Relaxed structures from a DFT study of an adlayer of N(CH3)2 on Hf/N-terminated HfN(100)

They can include metastable forms and reference structures, such as a clean host or a free molecule. Learned potentials proposed many of the starting structures, and made any amorphous part.

A slab (C16H48Hf40N48), relaxed in rev-vdW-DF2 with the first 40 atoms held:
152
Lattice="10.1277 0 0 0 10.1277 0 0 0 25" pbc="T T F"
N 0.01 0 6
Hf 5.074 0 6
N 3.048 1.013 6
Hf 8.112 1.013 6
Hf 1.023 2.026 6
N 6.087 2.026 6
Hf 4.061 3.038 6
N 9.125 3.038 6
N 2.035 4.051 6
Hf 7.099 4.051 6
Hf 0.01 5.064 6
N 5.074 5.064 6
Hf 3.048 6.077 6
N 8.112 6.077 6
N 1.023 7.089 6
Hf 6.087 7.089 6
N 4.061 8.102 6
Hf 9.125 8.102 6
Hf 2.035 9.115 6
N 7.099 9.115 6
Hf 0.01 0 8.265
N 5.074 0 8.265
Hf 3.048 1.013 8.265
N 8.112 1.013 8.265
N 1.023 2.026 8.265
Hf 6.087 2.026 8.265
N 4.061 3.038 8.265
Hf 9.125 3.038 8.265
Hf 2.035 4.051 8.265
N 7.099 4.051 8.265
N 0.01 5.064 8.265
Hf 5.074 5.064 8.265
N 3.048 6.077 8.265
Hf 8.112 6.077 8.265
Hf 1.023 7.089 8.265
N 6.087 7.089 8.265
Hf 4.061 8.102 8.265
N 9.125 8.102 8.265
N 2.035 9.115 8.265
Hf 7.099 9.115 8.265
Hf 5.058 0.011 10.537
Hf 8.06 1.004 10.506
Hf 1.036 2.005 10.479
Hf 4.071 3.004 10.499
Hf 7.092 4.038 10.507
Hf 0.017 5.1 10.492
Hf 3.049 6.099 10.517
Hf 6.093 7.107 10.51
Hf 9.126 8.113 10.5
Hf 2.058 9.088 10.533
N 0.011 0.004 10.553
N 3.028 1 10.617
N 6.08 2.029 10.591
N 2.041 4.051 10.573
N 5.074 5.046 10.627
N 8.119 6.08 10.62
N 1.022 7.094 10.592
N 7.085 9.124 10.618
N 9.13 3.035 10.655
N 4.077 8.104 10.658
N 4.989 0.071 12.722
N 8.075 1.03 12.715
N 1.02 2 12.673
N 4.012 2.998 12.745
Hf 2.045 4.043 12.702
N 7.126 4.048 12.725
N 0.012 5.078 12.685
N 3.046 6.055 12.705
N 6.119 7 12.662
N 9.081 8.183 12.696
Hf 0.019 10.099 12.696
Hf 8.15 6.137 12.795
N 2.041 9.085 12.838
Hf 9.146 3.003 12.946
Hf 4.153 8.093 12.919
Hf 5.985 2.005 12.958
Hf 5.138 5.017 12.985
Hf 2.911 1 13.24
Hf 7.149 9.23 13.284
Hf 0.976 6.982 13.401
H 9.682 1.005 14.499
H 1.893 2.992 14.597
H 1.112 4.694 14.564
H 4.033 6.675 14.659
N 5.619 8.569 14.664
H 10.072 9.309 14.663
H 9.047 4.59 14.812
H 3.037 4.952 14.803
H 7.572 5.617 14.816
H 7.484 7.593 14.872
H 3.328 8.369 14.864
N 5.939 2.105 15.037
H 8.025 2.063 15.03
H 3.715 3.3 15.03
H 6.043 6.571 14.992
N 9.512 6.627 14.987
C 9.464 0.054 15.069
N 10.002 3.062 15.13
C 1.129 3.685 15.059
H 7.294 3.717 15.107
N 5.117 4.878 15.16
C 8.639 5.527 15.195
C 3.33 7.319 15.231
C 6.434 7.544 15.246
C 3.785 4.346 15.34
N 2.01 6.811 15.286
H 1.703 8.929 15.313
N 8.105 9.861 15.252
H 4.276 10.013 15.304
N 2.324 0.838 15.435
C 7.196 2.674 15.419
C 5.156 9.486 15.668
H 5.908 0.097 15.867
H 9.984 0.292 15.997
H 4.224 1.484 15.991
H 1.549 3.937 16.031
C 2.026 9.674 16.034
C 5.139 1.994 16.226
H 3.808 7.412 16.216
C 9.409 7.446 16.197
H 8.454 5.356 16.267
H 6.514 7.64 16.334
H 8.466 7.969 16.267
H 0.082 8.179 16.266
H 3.479 4.404 16.395
H 7.283 2.655 16.511
C 9.62 2.977 16.544
C 5.628 5.176 16.499
H 6.685 5.426 16.525
H 2.673 2.652 16.588
H 4.897 8.982 16.617
H 2.882 9.291 16.618
C 2.339 1.627 16.684
H 4.886 2.953 16.673
H 0.886 5.737 16.735
C 1.75 6.401 16.662
C 7.829 9.949 16.7
H 9.275 1.978 16.842
H 8.828 3.684 16.834
H 1.228 9.761 16.796
H 7.438 0.804 17.008
H 5.649 1.44 17.039
H 5.085 6.029 16.96
H 1.34 1.61 17.14
H 2.619 5.868 17.082
H 9.464 6.81 17.101
H 7.119 9.205 17.075
H 0.339 3.228 17.197
H 5.504 4.336 17.198
H 1.577 7.261 17.337
H 8.753 9.796 17.285
H 3.007 1.149 17.433
